Relaxed structures: Fm-3m Ag(111) on Pm-3n V3Sn(110)

10 cells of Ag(111) on 2 of V3Sn(110), with [1-21] along [001]; the film is strained by −1.5% and −3.4% in the plane and +2.1% along its normal. The learned potential PET-MAD placed the film on the substrate, for up to three pairs of terminations. DFT then relaxed up to 6 Å on each side of the interface, with the rest of the substrate held and the rest of the film rigid, and the same atoms of each slab alone.

The interface (Ag50Sn16V48), relaxed in r2SCAN+rVV10:
114
Lattice="4.9276 0 0 0 13.9374 0 0 0 38.4" pbc="T T F"
Sn 0.003 0.011 6.914
Sn 2.466 3.467 6.917
Sn 0.003 6.98 6.914
Sn 2.466 10.435 6.917
V 0.002 4.309 7.857
V 2.465 6.139 7.862
V 0.002 11.278 7.857
V 2.465 13.108 7.862
V 1.23 1.741 8.749
V 1.23 8.71 8.749
V 3.698 1.738 8.751
V 3.698 8.707 8.751
V 2.461 4.414 9.507
V 4.924 6.039 9.504
V 2.461 11.383 9.507
V 4.924 13.008 9.504
Sn 4.926 3.485 10.453
Sn 2.461 6.967 10.454
Sn 4.926 10.454 10.453
Sn 2.461 13.936 10.454
V 4.925 0.873 11.281
V 2.461 2.613 11.281
V 4.925 7.842 11.281
V 2.461 9.582 11.281
V 1.232 5.226 12.159
V 3.696 5.226 12.159
V 1.232 12.195 12.159
V 3.696 12.195 12.159
V 2.464 0.871 13.03
V 0 2.613 13.03
V 2.464 7.84 13.03
V 0 9.582 13.03
Sn 0 0 13.901
Sn 2.464 3.484 13.901
Sn 0 6.969 13.901
Sn 2.464 10.453 13.901
V 0.01 4.355 14.741
V 2.474 6.098 14.741
V 0.005 11.325 14.74
V 2.469 13.064 14.739
V 3.696 1.747 15.587
V 1.218 1.765 15.615
V 1.233 8.705 15.587
V 3.681 8.686 15.615
V 2.432 4.343 16.521
V 4.896 6.107 16.521
V 2.444 11.35 16.515
V 4.91 13.038 16.515
Sn 2.448 0.021 17.316
Sn 4.899 3.52 17.311
Sn 2.435 6.93 17.312
Sn 4.91 10.43 17.317
V 4.91 0.932 18.244
V 2.444 9.519 18.244
V 2.427 2.587 18.337
V 4.89 7.864 18.337
V 1.332 12.1 19.049
V 3.795 12.289 19.051
V 1.302 5.183 19.151
V 3.767 5.266 19.152
V 1.725 0.667 19.826
V 0.056 2.672 19.797
V 2.519 7.779 19.797
V 4.19 9.777 19.826
Ag 2.619 3.211 21.077
Ag 0.155 7.232 21.074
Ag 2.928 11.529 21.589
Ag 0.464 12.849 21.59
Ag 0.144 4.513 21.807
Ag 2.608 5.931 21.805
Ag 3.092 0.404 22.019
Ag 0.63 10.034 22.019
Ag 0.554 1.689 22.174
Ag 3.022 8.753 22.176
Ag 2.108 4.497 24.172
Ag 4.572 5.942 24.174
Ag 4.583 11.507 24.204
Ag 2.119 12.869 24.206
Ag 4.58 3.167 24.322
Ag 2.117 7.272 24.322
Ag 4.623 0.311 24.395
Ag 2.19 1.745 24.366
Ag 4.655 8.694 24.367
Ag 2.159 10.128 24.396
Ag 1.316 0.341 26.704
Ag 3.78 1.735 26.704
Ag 1.316 3.129 26.704
Ag 3.78 4.522 26.704
Ag 1.316 5.916 26.704
Ag 3.78 7.31 26.704
Ag 1.316 8.704 26.704
Ag 3.78 10.097 26.704
Ag 1.316 11.491 26.704
Ag 3.78 12.885 26.704
Ag 2.954 0.337 29.102
Ag 0.49 1.731 29.102
Ag 2.954 3.125 29.102
Ag 0.49 4.518 29.102
Ag 2.954 5.912 29.102
Ag 0.49 7.306 29.102
Ag 2.954 8.699 29.102
Ag 0.49 10.093 29.102
Ag 2.954 11.487 29.102
Ag 0.49 12.881 29.102
Ag 4.591 0.34 31.514
Ag 2.127 1.734 31.514
Ag 4.591 3.127 31.514
Ag 2.127 4.521 31.514
Ag 4.591 5.915 31.514
Ag 2.127 7.308 31.514
Ag 4.591 8.702 31.514
Ag 2.127 10.096 31.514
Ag 4.591 11.49 31.514
Ag 2.127 12.883 31.514

The strained slab of Fm-3m Ag(111) alone (Ag50), relaxed in r2SCAN+rVV10:
50
Lattice="4.9276 0 0 0 13.9374 0 0 0 23.04" pbc="T T F"
Ag 3.019 0.331 6.711
Ag 0.554 1.726 6.709
Ag 3.021 3.118 6.712
Ag 0.558 4.511 6.71
Ag 3.019 5.904 6.714
Ag 0.555 7.299 6.71
Ag 3.02 8.691 6.715
Ag 0.557 10.086 6.708
Ag 3.02 11.48 6.71
Ag 0.556 12.874 6.711
Ag 4.649 0.328 9.13
Ag 2.182 1.721 9.129
Ag 4.645 3.115 9.128
Ag 2.18 4.508 9.129
Ag 4.645 5.902 9.126
Ag 2.179 7.296 9.132
Ag 4.643 8.689 9.129
Ag 2.181 10.085 9.125
Ag 4.644 11.476 9.129
Ag 2.181 12.871 9.129
Ag 1.337 0.334 11.523
Ag 3.801 1.728 11.523
Ag 1.337 3.122 11.523
Ag 3.801 4.516 11.523
Ag 1.337 5.909 11.523
Ag 3.801 7.303 11.523
Ag 1.337 8.697 11.523
Ag 3.801 10.091 11.523
Ag 1.337 11.484 11.523
Ag 3.801 12.878 11.523
Ag 2.975 0.33 13.92
Ag 0.511 1.724 13.92
Ag 2.975 3.118 13.92
Ag 0.511 4.511 13.92
Ag 2.975 5.905 13.92
Ag 0.511 7.299 13.92
Ag 2.975 8.693 13.92
Ag 0.511 10.086 13.92
Ag 2.975 11.48 13.92
Ag 0.511 12.874 13.92
Ag 4.612 0.333 16.332
Ag 2.148 1.727 16.332
Ag 4.612 3.12 16.332
Ag 2.148 4.514 16.332
Ag 4.612 5.908 16.332
Ag 2.148 7.302 16.332
Ag 4.612 8.695 16.332
Ag 2.148 10.089 16.332
Ag 4.612 11.483 16.332
Ag 2.148 12.877 16.332

The interface (Ag50Sn16V48), relaxed in r2SCAN+rVV10:
114
Lattice="4.9276 0 0 0 13.9374 0 0 0 38.4" pbc="T T F"
Sn 0.034 0.088 6.639
Sn 0.034 7.057 6.639
V 0.025 4.43 7.703
V 2.497 6.261 7.672
V 0.025 11.399 7.703
V 2.497 13.23 7.672
V 1.261 1.73 8.584
V 3.685 1.718 8.575
V 1.261 8.699 8.584
V 3.685 8.687 8.575
V 2.461 4.391 9.123
V 2.461 11.36 9.123
V 0.003 6.047 9.233
V 0.003 13.016 9.233
Sn 4.925 3.514 10.239
Sn 4.925 10.482 10.239
Sn 2.468 6.914 10.268
Sn 2.468 13.883 10.268
V 0.005 0.89 11.049
V 2.461 2.611 11.02
V 0.005 7.859 11.049
V 2.461 9.579 11.02
V 1.222 5.217 11.986
V 3.713 5.215 11.988
V 1.222 12.185 11.986
V 3.713 12.184 11.988
V 2.464 0.871 12.797
V 0 2.613 12.797
V 2.464 7.84 12.797
V 0 9.582 12.797
Sn 0 0 13.668
Sn 2.464 3.484 13.668
Sn 0 6.969 13.668
Sn 2.464 10.453 13.668
V 0 4.355 14.54
V 2.464 6.098 14.54
V 0 11.324 14.54
V 2.464 13.066 14.54
V 1.241 1.738 15.367
V 3.702 1.747 15.372
V 1.229 8.716 15.374
V 3.689 8.711 15.369
V 2.491 4.363 16.325
V 4.924 6.073 16.319
V 2.445 11.351 16.315
V 0.011 13.06 16.322
Sn 2.471 0.038 17.106
Sn 0.02 3.437 17.122
Sn 2.463 6.985 17.09
Sn 4.914 10.431 17.113
V 2.466 9.529 18.031
V 2.466 2.576 18.099
V 0.008 7.873 18.104
V 4.92 0.893 18.168
V 1.246 5.234 18.82
V 3.689 5.212 18.754
V 1.255 12.189 18.76
V 3.705 12.226 18.832
V 2.257 7.815 19.644
V 2.698 0.839 19.682
V 0.073 2.605 19.705
V 4.894 9.545 19.665
Sn 2.548 3.528 20.638
Ag 4.762 6.88 20.622
Sn 2.433 10.455 20.553
Ag 0.215 13.822 20.712
Ag 4.842 4.514 21.911
Ag 2.366 6.027 21.906
Ag 2.567 12.804 21.855
Ag 0.072 11.309 21.966
Ag 1.25 8.546 22.274
Ag 3.713 8.796 22.336
Ag 3.547 1.327 22.357
Ag 1.079 2.079 22.392
Ag 0.08 6.558 23.977
Ag 2.559 10.768 24.156
Ag 2.568 13.542 24.542
Ag 0.119 3.804 24.598
Ag 2.58 5.174 24.566
Ag 0.105 12.151 24.592
Ag 0.12 0.966 24.697
Ag 2.594 2.418 24.713
Ag 2.559 7.916 24.701
Ag 0.112 9.38 24.709
Ag 1.736 0.993 27.005
Ag 4.2 2.387 27.005
Ag 1.736 3.781 27.005
Ag 4.2 5.175 27.005
Ag 1.736 6.568 27.005
Ag 4.2 7.962 27.005
Ag 1.736 9.356 27.005
Ag 4.2 10.749 27.005
Ag 1.736 12.143 27.005
Ag 4.2 13.537 27.005
Ag 3.374 0.989 29.403
Ag 0.91 2.383 29.403
Ag 3.374 3.777 29.403
Ag 0.91 5.17 29.403
Ag 3.374 6.564 29.403
Ag 0.91 7.958 29.403
Ag 3.374 9.352 29.403
Ag 0.91 10.745 29.403
Ag 3.374 12.139 29.403
Ag 0.91 13.533 29.403
Ag 0.084 0.992 31.815
Ag 2.547 2.386 31.815
Ag 0.084 3.779 31.815
Ag 2.547 5.173 31.815
Ag 0.084 6.567 31.815
Ag 2.547 7.961 31.815
Ag 0.084 9.354 31.815
Ag 2.547 10.748 31.815
Ag 0.084 12.142 31.815
Ag 2.547 13.536 31.815

The interface (Ag50Sn16V48), relaxed in r2SCAN+rVV10:
114
Lattice="4.9276 0 0 0 13.9374 0 0 0 38.4" pbc="T T F"
V 4.92 4.679 6.876
V 2.473 6.215 6.867
V 4.92 11.647 6.876
V 2.473 13.183 6.867
V 1.465 1.786 7.654
V 3.475 1.791 7.654
V 1.465 8.755 7.654
V 3.475 8.76 7.654
V 2.465 4.449 8.246
V 2.465 11.418 8.246
V 0.007 6.141 8.264
V 0.007 13.109 8.264
Sn 0.003 3.524 9.326
Sn 0.003 10.492 9.326
Sn 2.474 6.919 9.43
Sn 2.474 13.887 9.43
V 0.009 0.881 10.18
V 2.467 2.625 10.165
V 0.009 7.85 10.18
V 2.467 9.593 10.165
V 1.23 5.209 11.129
V 3.709 5.204 11.132
V 1.23 12.178 11.129
V 3.709 12.173 11.132
V 2.464 0.871 11.925
V 0 2.613 11.925
V 2.464 7.84 11.925
V 0 9.582 11.925
Sn 0 0 12.796
Sn 2.464 3.484 12.796
Sn 0 6.969 12.796
Sn 2.464 10.453 12.796
V 0 4.355 13.667
V 2.464 6.098 13.667
V 0 11.324 13.667
V 2.464 13.066 13.667
V 1.235 1.739 14.518
V 3.691 1.737 14.523
V 1.232 8.711 14.521
V 3.688 8.703 14.517
V 2.47 4.367 15.448
V 4.921 6.083 15.447
V 2.449 11.336 15.448
V 4.92 13.053 15.45
Sn 2.454 0.019 16.244
Sn 0.009 3.458 16.238
Sn 2.462 6.988 16.243
Sn 4.912 10.427 16.241
V 4.913 0.935 17.221
V 2.476 2.543 17.224
V 0.004 7.902 17.221
V 2.449 9.512 17.224
V 1.231 5.223 17.927
V 3.69 5.215 17.91
V 1.223 12.187 17.916
V 3.679 12.189 17.925
V 2.458 0.755 18.868
V 0.008 2.713 18.86
V 2.425 7.728 18.863
V 4.895 9.679 18.865
Sn 2.468 3.522 19.745
Sn 4.891 6.914 19.734
Sn 2.434 10.49 19.745
Sn 4.921 13.885 19.734
Ag 1.22 1.645 21.715
Ag 3.651 8.611 21.714
Ag 1.159 4.435 22.024
Ag 3.622 5.795 21.97
Ag 3.737 11.403 22.025
Ag 1.27 12.766 21.971
Ag 3.645 0.253 22.107
Ag 3.704 3.009 22.104
Ag 1.227 7.216 22.112
Ag 1.173 9.972 22.094
Ag 0.435 0.246 24.362
Ag 2.863 1.627 24.428
Ag 0.424 3.004 24.381
Ag 2.869 4.427 24.418
Ag 0.401 5.805 24.426
Ag 2.892 7.222 24.366
Ag 0.401 8.604 24.429
Ag 2.897 9.979 24.374
Ag 0.429 11.398 24.419
Ag 2.887 12.77 24.425
Ag 2.05 0.235 26.804
Ag 4.513 1.629 26.804
Ag 2.05 3.023 26.804
Ag 4.513 4.417 26.804
Ag 2.05 5.81 26.804
Ag 4.513 7.204 26.804
Ag 2.05 8.598 26.804
Ag 4.513 9.992 26.804
Ag 2.05 11.385 26.804
Ag 4.513 12.779 26.804
Ag 3.687 0.231 29.202
Ag 1.223 1.625 29.202
Ag 3.687 3.019 29.202
Ag 1.223 4.412 29.202
Ag 3.687 5.806 29.202
Ag 1.223 7.2 29.202
Ag 3.687 8.594 29.202
Ag 1.223 9.987 29.202
Ag 3.687 11.381 29.202
Ag 1.223 12.775 29.202
Ag 0.397 0.234 31.614
Ag 2.861 1.628 31.614
Ag 0.397 3.021 31.614
Ag 2.861 4.415 31.614
Ag 0.397 5.809 31.614
Ag 2.861 7.203 31.614
Ag 0.397 8.596 31.614
Ag 2.861 9.99 31.614
Ag 0.397 11.384 31.614
Ag 2.861 12.778 31.614
